Relaxed structures from a DFT study of an O vacancy near the interface of amorphous HfO2 on amorphous In3GaZn2O8

They can include metastable forms and reference structures, such as a clean host or a free molecule. Learned potentials proposed many of the starting structures, and made any amorphous part.

A reaction's end (Ga10HHf40In30O159Zn20, charge +1), relaxed in r2SCAN:
260
Lattice="11 0 0 0 11 0 0 0 26.6804" pbc="T T T"
H 8.094 1.437 0.108
O 4.356 5.701 0.3
In 1.709 9.251 0.294
O 4.622 0.089 0.615
Ga 0.847 4.091 0.74
O 3.469 8.25 0.691
O 10.518 5.431 0.936
In 9.629 1.905 1.01
Zn 4.925 1.904 1.144
O 0.336 7.846 1.17
O 7.424 9.907 1.276
O 7.013 5.257 1.403
Zn 6.845 7.301 1.428
O 8.778 7.394 1.614
In 9.601 9.414 1.773
O 0.716 10.268 1.912
O 0.52 2.671 1.958
O 1.94 5.065 1.968
In 4.764 9.535 1.981
In 3.656 6.501 2.06
Zn 7.213 0.422 2.434
In 1.741 1.019 2.406
Zn 5.911 4.098 2.435
In 8.867 5.304 2.353
Ga 0.716 6.46 2.392
O 9.236 0.412 2.516
O 3.49 2.184 2.532
O 6.361 2.24 2.548
O 5.365 7.636 2.732
O 9.094 3.241 2.807
O 3.08 10.412 3.082
Zn 3.015 3.871 3.349
O 2.116 7.331 3.259
O 4.612 5.046 3.443
O 5.76 10.666 3.558
O 10.505 5.92 3.677
In 1.493 9.195 3.749
Zn 4.272 0.871 3.89
O 10.242 9.099 3.888
Zn 7.712 2.493 4.009
In 10.941 3.516 4.031
O 0.64 1.332 4.302
O 7.873 5.644 4.254
In 9.899 0.128 4.558
In 5.735 6.6 4.664
In 9.205 7.392 4.682
O 1.823 3.995 4.821
O 7.248 8.12 4.844
O 7.952 0.71 4.946
In 6.606 9.943 5.377
O 3.463 1.365 5.516
O 7.01 3.123 5.711
O 9.739 3.682 5.68
O 3.81 6.934 5.672
O 1.806 9.267 5.794
Ga 8.038 4.687 5.894
In 1.513 1.19 6.275
In 2.584 5.301 6.264
O 6.283 5.547 6.375
O 4.712 9.728 6.357
O 10.644 0.057 6.528
O 9.851 7.96 6.561
Ga 3.332 8.477 6.554
Ga 4.221 0.428 6.936
Zn 5.46 3.605 6.903
In 7.592 1.452 6.992
Zn 0.287 9.172 7.011
O 7.459 10.372 7.227
O 5.534 1.583 7.432
O 3.794 4.258 7.531
O 8.78 5.336 7.483
O 0.97 5.565 7.485
In 10.546 4.003 7.698
O 2.689 0.305 7.914
O 0.826 2.285 7.945
Ga 9.112 7.077 7.96
O 9.058 2.339 8.098
Zn 6.329 6.082 8.194
O 2.833 8.095 8.288
In 10.281 0.587 8.582
O 6.311 4.091 8.809
O 7.503 7.58 8.76
O 0.47 9.774 8.873
Zn 1.445 6.738 8.997
In 7.002 9.693 9.118
O 10.388 7.04 9.295
Zn 2.098 1.956 9.384
Zn 5.396 1.319 9.452
In 2.611 9.801 9.54
In 4.295 4.469 9.59
O 4.946 10.386 9.602
O 7.267 1.207 9.706
O 9.032 10.04 9.746
In 7.994 3.374 9.77
O 10.028 4.253 9.814
O 5.256 6.435 9.844
O 3.962 2.448 9.894
O 2.627 5.66 10.245
Ga 10.489 8.809 10.273
O 10.417 1.213 10.531
O 1.319 8.033 10.712
O 2.298 0.462 10.75
Ga 9.786 5.92 10.792
In 6.995 7.075 11.018
In 3.744 7.206 11.12
O 1.638 2.97 11.204
O 7.989 5.268 11.173
O 6.625 9.103 11.184
In 8.512 0.576 11.263
O 9.149 7.671 11.347
In 10.589 3.043 11.606
O 3.522 9.165 11.618
Ga 5.129 10.135 11.58
O 8.477 2.699 11.777
Zn 0.751 0.392 11.857
In 3.551 1.927 11.942
O 4.052 4.087 12.084
In 2.021 4.8 12.116
O 10.795 9.701 12.088
O 5.426 0.899 12.233
O 10.859 5.252 12.186
O 5.385 6.775 12.551
In 1.344 8.363 12.795
Zn 8.044 4.226 12.908
In 9.128 8.805 13.118
O 8.062 10.703 13.052
O 10.808 1.514 13.161
O 2.585 6.604 13.191
Ga 4.98 5.11 13.263
O 2.604 0.996 13.576
O 5.203 9.86 13.679
O 6.392 4.101 13.801
O 10.713 7.52 13.886
O 1.225 3.937 13.964
Zn 5.871 8.055 13.992
O 7.721 7.699 14.075
Hf 6.364 0.423 14.22
Zn 3.379 10.371 14.337
O 9.198 4.605 14.412
Hf 10.977 5.605 14.381
Zn 9.78 0.716 14.682
Hf 1.179 2.04 14.688
O 2.24 8.774 14.691
O 4.314 5.297 15.002
O 5.203 1.933 15.094
Hf 3.151 6.995 15.348
O 8.084 0.435 15.406
O 0.485 10.945 15.383
Zn 8.292 6.711 15.568
O 10.429 2.424 15.665
O 4.908 7.979 15.683
Hf 5.816 3.9 15.769
O 1.498 5.924 15.828
O 2.471 2.369 16.22
O 5.86 10.757 16.176
O 10.009 5.96 16.259
O 3.124 10.711 16.297
O 7.483 2.809 16.381
Hf 9.256 3.865 16.417
O 6.95 5.453 16.385
Hf 1.367 9.737 16.66
Hf 4.345 1.198 16.837
O 7.661 7.948 17.051
Hf 5.836 8.938 17.206
Hf 7.804 0.922 17.322
O 2.53 7.824 17.304
O 4.643 3.422 17.35
O 10.823 8.291 17.376
O 0.166 4.114 17.574
Hf 0.664 6.418 17.645
O 9.503 10.681 17.662
Hf 2.05 3.317 17.901
O 9.261 2.079 18.236
O 8.649 4.65 18.207
O 5.947 1.274 18.298
Hf 7.089 6.016 18.349
Hf 9.064 8.805 18.335
O 5.328 7.383 18.43
O 4.518 9.901 18.541
O 7.25 10.036 18.53
O 1.31 10.664 18.478
O 3.373 1.87 18.67
O 2.208 5.185 18.709
O 0.907 2.141 19.116
Hf 10.504 0.56 19.221
Hf 3.61 8.146 19.338
Hf 5.24 2.988 19.416
Hf 10.091 3.672 19.401
O 6.013 4.797 19.366
O 10.71 5.873 19.494
O 8.371 7.177 19.48
O 1.504 7.723 19.751
O 10.026 9.466 20.017
Hf 5.941 10.717 20.044
Hf 2.518 0.655 20.078
O 6.835 2.378 20.473
Hf 1.56 5.773 20.625
O 3.65 6.573 20.625
O 4.526 1.026 20.724
O 9.827 1.942 20.688
O 8.745 4.494 20.701
O 2.756 9.7 20.743
O 5.153 9.057 20.935
O 0.651 0.177 20.999
O 0.503 3.993 21.031
O 4.277 3.661 21.107
Hf 9.347 6.334 21.109
Hf 0.741 9.071 21.197
O 7.395 10.677 21.395
O 2.309 1.893 21.731
Hf 7.549 3.437 21.912
O 0.139 6.98 21.891
Hf 0.31 2.135 22.069
O 8.074 7.59 22.062
Hf 4.427 5.468 22.163
O 6.45 5.131 22.352
O 2.3 5.621 22.519
Hf 4.142 2.136 22.629
Hf 3.974 9.123 22.594
Hf 8.254 9.495 22.625
O 2.012 8.566 22.843
O 10.253 9.402 22.82
O 4.305 0.041 23.143
O 8.911 5.349 23.053
O 6.24 2.288 23.218
O 8.954 2.558 23.217
O 4.822 7.298 23.229
O 4.097 4.036 23.598
O 0.534 0.699 23.7
Hf 7.284 6.515 23.742
O 0.467 3.252 23.801
Hf 1.374 6.854 23.8
O 7.208 8.592 24.166
O 8.585 10.863 24.325
Hf 9.776 4.192 24.506
Hf 7.544 1.726 24.578
O 3.249 1.88 24.57
Hf 10.556 10.237 24.711
O 3.942 9.166 24.803
O 10.964 5.881 24.901
O 5.796 5.756 24.973
O 2.819 6.259 25.037
O 0.583 8.447 25.244
Hf 4.096 0.121 25.265
O 6.228 0.287 25.279
Hf 1.155 1.863 25.273
O 8.019 3.518 25.367
O 8.428 6.295 25.459
Hf 4.507 7.319 25.535
Hf 3.853 4.252 25.57
Hf 7.301 9.682 25.939
O 2.179 0.076 26.039
O 10.711 0.622 26.202
O 10.611 3.182 26.2
O 9.311 9.107 26.187
O 2.183 3.449 26.317
Zn 6.749 4.641 26.286
Hf 10.058 7.093 26.324
O 5.293 3.14 26.405
O 6.072 8.201 26.553

A reaction's end (Ga10HHf40In30O159Zn20, charge +1), relaxed in r2SCAN:
260
Lattice="11 0 0 0 11 0 0 0 26.6804" pbc="T T T"
O 4.375 5.678 0.265
In 1.695 9.237 0.294
O 4.595 0.102 0.608
O 3.472 8.243 0.664
Ga 0.789 4.043 0.754
O 10.477 5.4 0.935
In 9.434 1.886 1.105
O 0.33 7.811 1.144
Zn 4.868 1.931 1.155
O 7.45 9.931 1.22
O 6.997 5.248 1.451
Zn 6.839 7.316 1.469
O 8.771 7.387 1.592
In 9.599 9.394 1.798
O 1.922 5.049 1.944
O 0.695 10.247 1.896
O 0.411 2.651 1.962
In 3.659 6.481 2.03
In 4.702 9.547 1.998
Zn 7.193 0.433 2.403
In 1.659 1.026 2.434
In 8.86 5.281 2.392
Ga 0.714 6.447 2.389
O 3.414 2.189 2.514
Zn 5.925 4.091 2.524
O 9.203 0.326 2.626
O 6.244 2.22 2.655
O 5.343 7.645 2.726
O 9.055 3.265 3.014
O 3.043 10.431 3.092
O 2.128 7.332 3.222
Zn 2.983 3.88 3.345
O 4.585 5.06 3.456
O 5.751 10.657 3.537
O 10.506 5.932 3.681
In 1.492 9.178 3.772
Zn 4.281 0.913 3.857
O 10.273 9.063 3.917
Zn 7.649 2.457 4.089
In 10.91 3.523 4.098
O 0.602 1.341 4.335
O 7.867 5.666 4.294
In 9.872 0.093 4.623
In 5.728 6.619 4.679
In 9.204 7.39 4.713
O 1.814 3.993 4.839
O 7.245 8.144 4.823
O 7.924 0.711 5.029
In 6.596 9.958 5.382
O 3.459 1.367 5.497
O 3.801 6.934 5.683
O 7.015 3.135 5.794
O 9.761 3.767 5.773
O 1.801 9.231 5.818
Ga 8.038 4.703 5.942
In 1.511 1.226 6.283
In 2.58 5.302 6.276
O 6.269 5.569 6.394
O 4.703 9.729 6.356
O 10.657 0.054 6.563
O 9.832 7.972 6.596
Ga 3.335 8.471 6.578
Ga 4.207 0.431 6.917
Zn 5.447 3.613 6.922
Zn 0.289 9.166 7.035
In 7.572 1.441 7.072
O 7.432 10.355 7.256
O 5.505 1.58 7.452
O 3.779 4.252 7.548
O 0.976 5.593 7.507
O 8.729 5.351 7.567
In 10.55 4.035 7.746
O 2.683 0.317 7.91
O 0.827 2.304 7.964
Ga 9.097 7.094 7.997
O 9.062 2.344 8.139
Zn 6.34 6.084 8.214
O 2.859 8.101 8.324
In 10.296 0.598 8.6
O 6.298 4.091 8.833
O 7.492 7.595 8.803
O 0.479 9.778 8.896
Zn 1.448 6.756 9.014
In 6.991 9.698 9.146
O 10.388 7.054 9.318
Zn 2.1 1.972 9.395
Zn 5.372 1.313 9.46
In 2.618 9.823 9.542
In 4.291 4.476 9.603
O 4.92 10.382 9.634
O 7.248 1.199 9.701
In 7.993 3.396 9.777
O 10.038 4.268 9.846
O 9.035 10.047 9.762
O 3.957 2.458 9.912
O 5.255 6.439 9.86
O 2.628 5.665 10.26
Ga 10.493 8.819 10.29
O 10.42 1.221 10.548
O 1.326 8.029 10.728
O 2.3 0.474 10.76
Ga 9.79 5.939 10.813
In 6.994 7.088 11.035
In 3.739 7.229 11.103
O 1.637 2.978 11.223
O 7.992 5.282 11.184
O 6.617 9.114 11.208
In 8.507 0.587 11.258
O 9.149 7.685 11.367
In 10.588 3.053 11.616
Ga 5.116 10.14 11.601
O 3.506 9.172 11.664
O 8.47 2.706 11.777
Zn 0.753 0.401 11.863
In 3.552 1.936 11.955
O 4.051 4.091 12.097
In 2.023 4.811 12.127
O 10.806 9.71 12.101
O 5.426 0.906 12.246
O 10.865 5.27 12.204
O 5.373 6.789 12.558
In 1.357 8.376 12.804
Zn 8.05 4.237 12.909
In 9.135 8.821 13.131
O 8.069 10.719 13.054
O 10.808 1.526 13.166
O 2.574 6.606 13.222
Ga 4.985 5.121 13.261
O 2.604 0.998 13.584
O 5.208 9.866 13.69
O 6.398 4.114 13.799
O 10.72 7.542 13.905
O 1.227 3.947 13.976
Zn 5.874 8.061 13.998
O 7.723 7.703 14.071
Hf 6.371 0.428 14.216
Zn 3.385 10.374 14.338
O 9.206 4.618 14.409
Hf 10.988 5.624 14.384
Zn 9.778 0.721 14.675
Hf 1.179 2.05 14.686
O 2.243 8.781 14.711
O 4.322 5.298 15.005
O 5.21 1.942 15.087
Hf 3.162 6.99 15.345
O 8.088 0.429 15.407
O 0.487 10.95 15.375
Zn 8.297 6.716 15.56
O 10.427 2.42 15.668
O 4.913 7.984 15.69
Hf 5.822 3.904 15.763
O 1.508 5.931 15.836
O 2.481 2.377 16.21
O 5.862 10.761 16.174
O 10.014 5.969 16.26
O 3.13 10.713 16.301
O 7.489 2.81 16.37
Hf 9.259 3.871 16.402
O 6.959 5.455 16.379
Hf 1.367 9.735 16.633
Hf 4.349 1.204 16.821
O 7.662 7.959 17.038
Hf 5.841 8.947 17.21
Hf 7.806 0.924 17.316
O 4.647 3.438 17.349
O 2.553 7.821 17.317
O 10.836 8.295 17.361
O 0.173 4.113 17.56
Hf 0.668 6.42 17.645
O 9.513 10.677 17.645
Hf 2.056 3.318 17.89
O 9.262 2.07 18.236
O 8.656 4.642 18.194
O 5.942 1.277 18.278
Hf 7.093 6.011 18.341
Hf 9.071 8.803 18.314
O 5.338 7.375 18.424
O 7.262 10.044 18.532
O 1.319 10.65 18.463
O 4.526 9.89 18.562
O 3.376 1.869 18.654
O 2.22 5.186 18.695
O 0.905 2.129 19.092
Hf 10.509 0.55 19.206
Hf 3.593 8.127 19.289
Hf 5.235 2.984 19.4
Hf 10.104 3.662 19.376
O 6.046 4.783 19.384
O 8.39 7.168 19.45
O 10.716 5.863 19.479
O 1.492 7.71 19.727
Hf 2.538 0.619 20.037
O 10.02 9.459 20.008
Hf 5.973 10.741 20.057
O 6.838 2.345 20.436
Hf 1.569 5.764 20.612
O 3.653 6.577 20.608
O 4.528 1.025 20.71
O 9.836 1.931 20.685
O 8.761 4.484 20.678
O 2.781 9.667 20.719
O 0.675 0.157 20.97
O 0.525 3.986 20.992
O 5.223 9.102 20.986
O 4.279 3.664 21.093
Hf 9.364 6.327 21.084
Hf 0.749 9.059 21.178
O 7.439 10.729 21.405
O 2.317 1.881 21.678
Hf 7.531 3.455 21.847
O 0.152 6.97 21.876
Hf 0.342 2.122 22.024
O 8.062 7.564 22.009
Hf 4.421 5.475 22.155
O 6.45 5.129 22.338
O 2.305 5.62 22.507
Hf 4.109 2.138 22.612
Hf 3.986 9.138 22.579
Hf 8.271 9.462 22.571
O 2.012 8.581 22.831
O 10.261 9.377 22.788
O 8.932 5.357 23.021
O 4.293 0.062 23.148
O 6.216 2.258 23.147
O 8.878 2.625 23.224
O 4.776 7.297 23.215
O 4.095 4.029 23.584
O 0.494 0.712 23.655
O 0.463 3.272 23.728
Hf 7.315 6.497 23.721
Hf 1.383 6.87 23.785
O 7.232 8.556 24.127
O 8.572 10.835 24.262
Hf 7.504 1.62 24.432
Hf 9.827 4.205 24.482
O 3.218 1.898 24.559
Hf 10.561 10.212 24.693
O 3.978 9.176 24.793
O 5.804 5.769 24.919
O 10.973 5.888 24.87
O 2.811 6.236 25.033
O 0.595 8.435 25.23
Hf 4.063 0.134 25.27
O 6.24 0.279 25.286
Hf 1.092 1.853 25.258
O 8.443 6.17 25.444
O 7.946 3.415 25.484
Hf 3.772 4.221 25.549
Hf 4.505 7.313 25.504
Hf 7.295 9.631 25.918
O 2.142 0.044 25.979
O 10.673 0.6 26.144
O 10.622 3.21 26.102
O 9.295 9.053 26.123
O 2.151 3.398 26.345
Zn 6.574 4.724 26.346
Hf 10.043 7.066 26.322
H 8.207 3.003 26.374
O 5.24 3.143 26.392
O 6.094 8.145 26.529

A reaction's end (Ga10HHf40In30O159Zn20, charge +1), relaxed in r2SCAN:
260
Lattice="11 0 0 0 11 0 0 0 26.6804" pbc="T T T"
H 8.133 1.369 0.047
O 4.36 5.722 0.312
In 1.714 9.236 0.278
O 4.838 0.061 0.617
Ga 0.836 4.094 0.745
O 3.47 8.243 0.705
O 10.495 5.403 0.923
In 9.636 1.885 1.008
Zn 5.03 1.904 1.143
O 0.361 7.796 1.139
O 7.456 9.878 1.303
O 7.023 5.235 1.414
Zn 6.85 7.269 1.412
O 8.787 7.377 1.575
In 9.598 9.404 1.778
O 0.57 2.612 1.906
O 0.682 10.22 1.892
In 1.868 0.953 2.005
O 1.929 5.061 1.983
In 4.805 9.504 1.978
In 3.65 6.492 2.088
In 8.886 5.287 2.365
Ga 0.726 6.468 2.418
Zn 7.218 0.395 2.473
O 9.233 0.415 2.507
O 3.542 2.166 2.469
O 6.444 2.256 2.526
Zn 5.94 4.102 2.5
O 5.383 7.607 2.732
O 9.152 3.222 2.794
O 3.086 10.406 2.969
Zn 3.022 3.813 3.328
O 2.12 7.361 3.268
O 4.601 5.029 3.46
O 5.747 10.659 3.571
O 10.493 5.957 3.677
In 1.493 9.247 3.724
Zn 4.209 0.835 3.867
O 10.236 9.096 3.883
Zn 7.768 2.483 4.009
In 10.992 3.387 4.016
O 7.863 5.622 4.241
O 0.677 1.282 4.269
In 9.927 0.129 4.542
In 5.745 6.588 4.673
In 9.216 7.389 4.69
O 1.841 3.978 4.801
O 7.258 8.108 4.848
O 7.97 0.691 4.936
In 6.613 9.933 5.378
O 3.48 1.355 5.512
O 9.762 3.659 5.647
O 7.029 3.109 5.7
O 3.817 6.927 5.666
O 1.822 9.3 5.772
Ga 8.06 4.671 5.88
In 1.521 1.155 6.247
In 2.595 5.283 6.246
O 6.3 5.532 6.377
O 4.72 9.719 6.355
O 10.64 0.043 6.529
Ga 3.332 8.476 6.537
O 9.868 7.956 6.566
Ga 4.236 0.424 6.932
Zn 5.478 3.596 6.898
In 7.608 1.438 6.981
Zn 0.302 9.171 7.002
O 7.464 10.363 7.226
O 5.55 1.578 7.43
O 3.809 4.253 7.521
O 8.808 5.326 7.459
O 0.986 5.548 7.475
In 10.562 3.985 7.678
O 2.704 0.298 7.91
O 0.839 2.266 7.926
Ga 9.128 7.063 7.957
O 9.067 2.333 8.09
Zn 6.338 6.075 8.192
O 2.825 8.093 8.268
In 10.296 0.582 8.575
O 6.322 4.088 8.809
O 7.518 7.566 8.758
O 0.48 9.767 8.87
Zn 1.455 6.727 8.984
In 7.014 9.682 9.118
O 10.403 7.029 9.293
Zn 5.408 1.313 9.448
Zn 2.115 1.942 9.364
In 2.62 9.793 9.533
In 4.301 4.464 9.581
O 4.959 10.379 9.601
O 7.279 1.202 9.707
O 9.042 10.032 9.745
In 8.005 3.364 9.764
O 10.036 4.246 9.804
O 5.261 6.434 9.84
O 3.973 2.443 9.889
O 2.635 5.654 10.241
Ga 10.5 8.802 10.267
O 10.425 1.207 10.526
O 2.306 0.456 10.745
O 1.334 8.029 10.71
Ga 9.794 5.911 10.787
In 7.001 7.067 11.016
In 3.747 7.201 11.117
O 1.647 2.964 11.198
O 7.997 5.26 11.171
O 6.637 9.097 11.187
In 8.523 0.568 11.261
O 9.158 7.662 11.342
In 10.598 3.037 11.595
O 3.533 9.161 11.618
Ga 5.139 10.13 11.577
O 8.487 2.693 11.775
Zn 0.758 0.387 11.851
In 3.554 1.921 11.936
O 4.057 4.081 12.083
In 2.026 4.794 12.113
O 10.801 9.696 12.083
O 5.431 0.894 12.234
O 10.865 5.245 12.184
O 5.388 6.77 12.55
In 1.348 8.359 12.792
Zn 8.049 4.218 12.905
In 9.131 8.799 13.111
O 8.071 10.703 13.055
O 10.815 1.509 13.157
O 2.585 6.598 13.194
Ga 4.985 5.105 13.261
O 2.609 0.994 13.576
O 5.209 9.857 13.685
O 6.397 4.1 13.803
O 10.716 7.515 13.883
O 1.23 3.934 13.963
Zn 5.873 8.05 13.993
O 7.724 7.698 14.074
Hf 6.364 0.424 14.219
Zn 3.382 10.368 14.337
O 9.199 4.604 14.412
Hf 10.979 5.6 14.377
Zn 9.779 0.715 14.677
Hf 1.181 2.036 14.685
O 2.241 8.773 14.691
O 4.315 5.296 15
O 5.203 1.935 15.096
Hf 3.149 6.992 15.348
O 8.081 0.447 15.406
O 0.484 10.944 15.387
Zn 8.292 6.712 15.567
O 10.431 2.425 15.665
O 4.906 7.978 15.685
Hf 5.814 3.904 15.77
O 1.498 5.918 15.832
O 2.469 2.369 16.223
O 5.862 10.764 16.184
O 10.009 5.962 16.258
O 3.126 10.712 16.299
O 7.48 2.815 16.387
Hf 9.257 3.865 16.417
O 6.945 5.459 16.386
Hf 1.37 9.737 16.66
Hf 4.342 1.205 16.838
O 7.653 7.952 17.05
Hf 5.827 8.941 17.207
Hf 7.794 0.927 17.322
O 2.523 7.823 17.305
O 4.641 3.427 17.352
O 10.818 8.294 17.377
O 0.159 4.117 17.579
Hf 0.66 6.422 17.644
O 9.492 10.687 17.661
Hf 2.044 3.321 17.9
O 9.255 2.084 18.239
O 8.646 4.657 18.207
O 5.938 1.279 18.307
Hf 7.086 6.019 18.348
Hf 9.057 8.811 18.33
O 5.323 7.388 18.438
O 4.509 9.901 18.548
O 7.24 10.038 18.534
O 1.303 10.667 18.48
O 3.369 1.879 18.675
O 2.202 5.187 18.717
O 0.903 2.144 19.117
Hf 10.495 0.566 19.22
Hf 5.231 2.998 19.423
Hf 10.081 3.679 19.404
O 6.011 4.802 19.366
Hf 3.611 8.146 19.353
O 10.704 5.879 19.5
O 8.363 7.187 19.483
O 1.504 7.729 19.758
O 10.021 9.476 20.008
Hf 5.925 10.72 20.043
Hf 2.507 0.664 20.076
O 6.829 2.394 20.474
Hf 1.55 5.778 20.629
O 3.643 6.57 20.641
O 4.514 1.03 20.736
O 9.825 1.949 20.69
O 8.737 4.506 20.704
O 2.744 9.711 20.751
O 5.129 9.062 20.947
O 0.641 0.186 21.003
O 0.499 3.993 21.036
O 4.28 3.676 21.127
Hf 9.332 6.349 21.113
Hf 0.726 9.079 21.192
O 7.374 10.684 21.397
O 2.301 1.904 21.727
Hf 7.523 3.466 21.913
O 0.124 6.99 21.892
Hf 0.308 2.144 22.069
O 8.051 7.597 22.073
Hf 4.403 5.478 22.193
O 6.427 5.165 22.364
O 2.278 5.63 22.532
Hf 4.128 2.134 22.641
Hf 3.943 9.157 22.602
Hf 8.222 9.503 22.634
O 1.986 8.584 22.843
O 10.223 9.411 22.805
O 8.892 5.358 23.054
O 4.316 0.047 23.175
O 6.219 2.32 23.211
O 8.93 2.579 23.212
O 4.766 7.347 23.267
O 4.062 4.032 23.616
O 0.585 0.676 23.728
O 0.44 3.252 23.803
Hf 7.274 6.527 23.763
Hf 1.362 6.872 23.805
O 7.2 8.601 24.194
O 8.569 10.883 24.317
Hf 9.751 4.21 24.517
Hf 7.53 1.743 24.562
O 3.2 1.839 24.563
Hf 10.518 10.239 24.695
O 10.944 5.907 24.897
O 3.819 9.22 24.877
O 5.766 5.774 24.976
O 2.799 6.283 25.054
O 6.21 0.291 25.207
O 0.601 8.5 25.243
Hf 4.117 0.152 25.324
Hf 1.145 1.89 25.279
O 8.007 3.517 25.381
O 8.411 6.258 25.468
Hf 3.854 4.286 25.586
Hf 4.476 7.352 25.554
Hf 7.281 9.712 25.967
O 10.762 0.587 26.196
O 10.594 3.163 26.192
O 9.29 9.1 26.165
O 2.167 3.495 26.294
Zn 6.736 4.649 26.291
Hf 10.036 7.091 26.344
O 2.301 0.295 26.448
O 5.285 3.125 26.365
O 6.058 8.22 26.564
